Relaxed crystal structures

Ag2InTaTe4 (I-42m), relaxed in r2SCAN+rVV10:
{"group": "I-42m", "cell": {"a": 6.942, "c": 11.239}, "sites": [["In", "2a", 0, 0, 0], ["Ag", "4d", 0, 0.5, 0.25], ["Ta", "2b", 0, 0, 0.5], ["Te", "8i", 0.2186, 0.2186, 0.3668]]}

CdInTe2 (I-42m), relaxed in r2SCAN+rVV10:
{"group": "I-42m", "cell": {"a": 7.633, "c": 9.178}, "sites": [["In", "2a", 0, 0, 0], ["Cd", "4d", 0, 0.5, 0.25], ["In", "2b", 0, 0, 0.5], ["Te", "8i", 0.2258, 0.2258, 0.355]]}

Mg2InAlTe4 (I-42m), relaxed in r2SCAN+rVV10:
{"group": "I-42m", "cell": {"a": 7.427, "c": 9.274}, "sites": [["In", "2a", 0, 0, 0], ["Mg", "4d", 0, 0.5, 0.25], ["Al", "2b", 0, 0, 0.5], ["Te", "8i", 0.2116, 0.2116, 0.3542]]}

Li2BiInTe4 (I-42m), relaxed in r2SCAN+rVV10:
{"group": "I-42m", "cell": {"a": 8.053, "c": 7.716}, "sites": [["Bi", "2a", 0, 0, 0], ["Li", "4d", 0, 0.5, 0.25], ["In", "2b", 0, 0, 0.5], ["Te", "8i", 0.1948, 0.1948, 0.276]]}

Li2LaInTe4 (I-42m), relaxed in r2SCAN+rVV10:
{"group": "I-42m", "cell": {"a": 7.629, "c": 8.163}, "sites": [["La", "2a", 0, 0, 0], ["Li", "4d", 0, 0.5, 0.25], ["In", "2b", 0, 0, 0.5], ["Te", "8i", 0.2136, 0.2136, 0.3113]]}

Ag2BiInTe4 (I-42m), relaxed in r2SCAN+rVV10:
{"group": "I-42m", "cell": {"a": 6.592, "c": 13.054}, "sites": [["Bi", "2a", 0, 0, 0], ["Ag", "4d", 0, 0.5, 0.25], ["In", "2b", 0, 0, 0.5], ["Te", "8i", 0.2345, 0.2345, 0.3649]]}

LiHg2InTe4 (I-42m), relaxed in PBEsol:
{"group": "I-42m", "cell": {"a": 6.466, "c": 12.766}, "sites": [["Li", "2a", 0, 0, 0], ["Hg", "4d", 0, 0.5, 0.25], ["In", "2b", 0, 0, 0.5], ["Te", "8i", 0.2553, 0.2553, 0.3788]]}
